Relaxed structures: P-3m1 La2O3(0001) on R-3m RbErO2(10-14)

4 cells of La2O3(0001) on 2 of RbErO2(10-14), with [1-100] along [1-210]; the film is strained by +0.8% and −3.4% in the plane and +2.0% along its normal. The learned potential PET-MAD placed the film on the substrate, for up to three pairs of terminations. DFT then relaxed up to 6 Å on each side of the interface, with the rest of the substrate held and the rest of the film rigid, and the same atoms of each slab alone.

The interface (16 Er, 24 La, 68 O and 16 Rb atoms), relaxed in r2SCAN+rVV10:
124
Lattice="6.8495 0 0 0 7.5799 0 0 0 51.2" pbc="T T F"
Rb 1.72 4.24 6.798
Rb 5.145 4.24 6.798
O 3.421 6.588 7.102
O 6.846 6.588 7.102
Er 1.711 0.403 7.373
Er 5.135 0.403 7.373
O 3.422 1.973 7.481
O 6.847 1.973 7.481
O 1.711 0.576 9.555
O 5.136 0.576 9.555
Er 3.424 2.123 9.763
Er 6.849 2.123 9.763
Rb 0.003 5.798 9.762
Rb 3.427 5.798 9.762
O 1.711 3.577 10.049
O 5.136 3.577 10.049
O 0 2.153 12.11
O 3.425 2.153 12.11
Er 1.712 3.633 12.364
Er 5.137 3.633 12.364
Rb 1.712 7.423 12.364
Rb 5.137 7.423 12.364
O 0 5.113 12.618
O 3.425 5.113 12.618
O 1.712 3.7 14.641
O 5.137 3.7 14.641
Rb 0 1.39 14.894
Rb 3.425 1.39 14.894
Er 0 5.18 14.894
Er 3.425 5.18 14.894
O 1.712 6.66 15.148
O 5.137 6.66 15.148
O 0 5.248 17.171
O 3.425 5.248 17.171
Rb 1.712 2.938 17.425
Rb 5.137 2.938 17.425
Er 1.712 6.728 17.425
Er 5.137 6.728 17.425
O 0 0.628 17.678
O 3.425 0.628 17.678
O 1.712 6.795 19.701
O 5.137 6.795 19.701
Er 0 0.695 19.955
Er 3.425 0.695 19.955
Rb 0 4.485 19.955
Rb 3.425 4.485 19.955
O 1.712 2.175 20.209
O 5.137 2.175 20.209
O 0.006 0.765 22.207
O 3.423 0.764 22.231
Er 1.704 2.235 22.484
Er 5.147 2.244 22.471
Rb 1.732 6.032 22.539
Rb 5.111 6.033 22.527
O 3.422 3.703 22.783
O 0.015 3.763 22.755
O 5.203 2.258 24.667
O 1.661 2.276 24.766
Rb 6.793 0.046 24.91
Er 3.437 3.627 25.02
Er 0.005 3.776 25.043
Rb 3.413 0.017 25.111
O 1.774 5.222 25.412
O 5.073 5.055 25.503
O 3.681 2.67 27.187
O 0.152 3.972 27.335
O 0.312 0.468 27.497
O 3.641 6.616 27.692
La 1.423 5.982 27.782
La 4.852 4.632 27.976
La 1.574 2.33 28.129
La 4.975 0.826 28.233
O 2.45 4.4 29.485
O 5.989 6.243 29.552
O 5.897 2.475 29.71
O 2.634 0.866 29.756
La 0.178 4.452 31.121
La 3.61 6.38 31.093
La 0.234 0.657 31.173
La 3.634 2.579 31.197
O 4.83 0.635 31.828
O 4.801 4.511 31.823
O 1.401 6.334 31.816
O 1.363 2.572 31.854
O 0.184 0.672 33.619
O 3.608 2.567 33.619
O 0.184 4.462 33.619
O 3.608 6.357 33.619
La 4.8 0.671 34.299
La 1.375 2.566 34.299
La 4.8 4.461 34.299
La 1.375 6.356 34.299
O 2.484 0.672 35.829
O 5.908 2.567 35.829
O 2.484 4.462 35.829
O 5.908 6.357 35.829
La 0.171 0.671 37.36
La 3.595 2.567 37.36
La 0.171 4.461 37.36
La 3.595 6.356 37.36
O 4.785 0.671 38.041
O 1.36 2.566 38.041
O 4.785 4.461 38.041
O 1.36 6.356 38.041
O 0.16 0.673 39.806
O 3.585 2.568 39.806
O 0.16 4.463 39.806
O 3.585 6.358 39.806
La 4.772 0.671 40.499
La 1.348 2.566 40.499
La 4.772 4.461 40.499
La 1.348 6.356 40.499
O 2.428 0.676 42.024
O 5.853 2.571 42.024
O 2.428 4.466 42.024
O 5.853 6.361 42.024
La 0.032 0.675 43.587
La 3.457 2.57 43.587
La 0.032 4.465 43.587
La 3.457 6.359 43.587
O 4.645 0.673 44.246
O 1.22 2.568 44.246
O 4.645 4.463 44.246
O 1.22 6.358 44.246

The slab of R-3m RbErO2(10-14) alone (16 Er, 32 O and 16 Rb atoms), relaxed in r2SCAN+rVV10:
64
Lattice="6.8495 0 0 0 7.5799 0 0 0 32" pbc="T T F"
Rb 1.72 4.24 6.629
Rb 5.145 4.24 6.629
O 3.421 6.588 6.933
O 6.846 6.588 6.933
Er 1.711 0.403 7.203
Er 5.135 0.403 7.203
O 3.422 1.973 7.311
O 6.847 1.973 7.311
O 1.711 0.576 9.386
O 5.136 0.576 9.386
Er 3.424 2.123 9.594
Er 6.849 2.123 9.594
Rb 0.003 5.798 9.593
Rb 3.427 5.798 9.593
O 1.711 3.577 9.88
O 5.136 3.577 9.88
O 0 2.153 11.941
O 3.425 2.153 11.941
Er 1.712 3.633 12.195
Er 5.137 3.633 12.195
Rb 1.712 7.423 12.195
Rb 5.137 7.423 12.195
O 0 5.113 12.448
O 3.425 5.113 12.448
O 1.712 3.7 14.471
O 5.137 3.7 14.471
Rb 0 1.39 14.725
Rb 3.425 1.39 14.725
Er 0 5.18 14.725
Er 3.425 5.18 14.725
O 1.712 6.66 14.979
O 5.137 6.66 14.979
O 0 5.248 17.001
O 3.425 5.248 17.001
Rb 1.712 2.938 17.255
Rb 5.137 2.938 17.255
Er 1.712 6.728 17.255
Er 5.137 6.728 17.255
O 0 0.628 17.509
O 3.425 0.628 17.509
O 1.712 6.795 19.532
O 5.137 6.795 19.532
Er 0 0.695 19.785
Er 3.425 0.695 19.785
Rb 0 4.485 19.785
Rb 3.425 4.485 19.785
O 1.712 2.175 20.039
O 5.137 2.175 20.039
O 0 0.766 22.07
O 3.425 0.766 22.07
Er 1.713 2.202 22.325
Er 5.137 2.202 22.325
Rb 1.713 6.101 22.322
Rb 5.137 6.101 22.322
O 0 3.725 22.54
O 3.425 3.725 22.54
O 1.713 2.355 24.581
O 5.137 2.355 24.581
Er 0 3.89 24.673
Er 3.425 3.89 24.672
O 1.713 5.259 24.946
O 5.137 5.259 24.946
Rb 0 0.079 25.193
Rb 3.425 0.079 25.201

The strained slab of P-3m1 La2O3(0001) alone (24 La and 36 O atoms), relaxed in r2SCAN+rVV10:
60
Lattice="6.8495 0 0 0 7.5799 0 0 0 30.24" pbc="T T F"
O 0.341 0.695 6.734
O 3.766 2.59 6.734
O 0.341 4.485 6.734
O 3.766 6.38 6.734
La 4.951 0.695 7.377
La 1.526 2.59 7.377
La 4.951 4.485 7.377
La 1.526 6.38 7.377
O 2.568 0.694 8.918
O 5.993 2.589 8.918
O 2.568 4.484 8.918
O 5.993 6.379 8.918
La 0.225 0.694 10.439
La 3.65 2.589 10.439
La 0.225 4.484 10.439
La 3.65 6.379 10.439
O 4.837 0.694 11.122
O 1.412 2.589 11.122
O 4.837 4.484 11.122
O 1.412 6.379 11.122
O 0.208 0.694 12.908
O 3.633 2.589 12.908
O 0.208 4.484 12.908
O 3.633 6.379 12.908
La 4.824 0.694 13.589
La 1.4 2.589 13.589
La 4.824 4.484 13.589
La 1.4 6.379 13.589
O 2.508 0.694 15.118
O 5.933 2.589 15.118
O 2.508 4.484 15.118
O 5.933 6.379 15.118
La 0.195 0.694 16.649
La 3.62 2.589 16.649
La 0.195 4.484 16.649
La 3.62 6.379 16.649
O 4.809 0.694 17.33
O 1.385 2.589 17.33
O 4.809 4.484 17.33
O 1.385 6.379 17.33
O 0.184 0.695 19.095
O 3.609 2.59 19.095
O 0.184 4.485 19.095
O 3.609 6.38 19.095
La 4.797 0.694 19.789
La 1.372 2.589 19.789
La 4.797 4.484 19.789
La 1.372 6.379 19.789
O 2.453 0.698 21.314
O 5.877 2.593 21.314
O 2.453 4.488 21.314
O 5.877 6.383 21.314
La 0.056 0.697 22.876
La 3.481 2.592 22.876
La 0.056 4.487 22.876
La 3.481 6.382 22.876
O 4.669 0.695 23.536
O 1.245 2.59 23.536
O 4.669 4.485 23.536
O 1.245 6.38 23.536
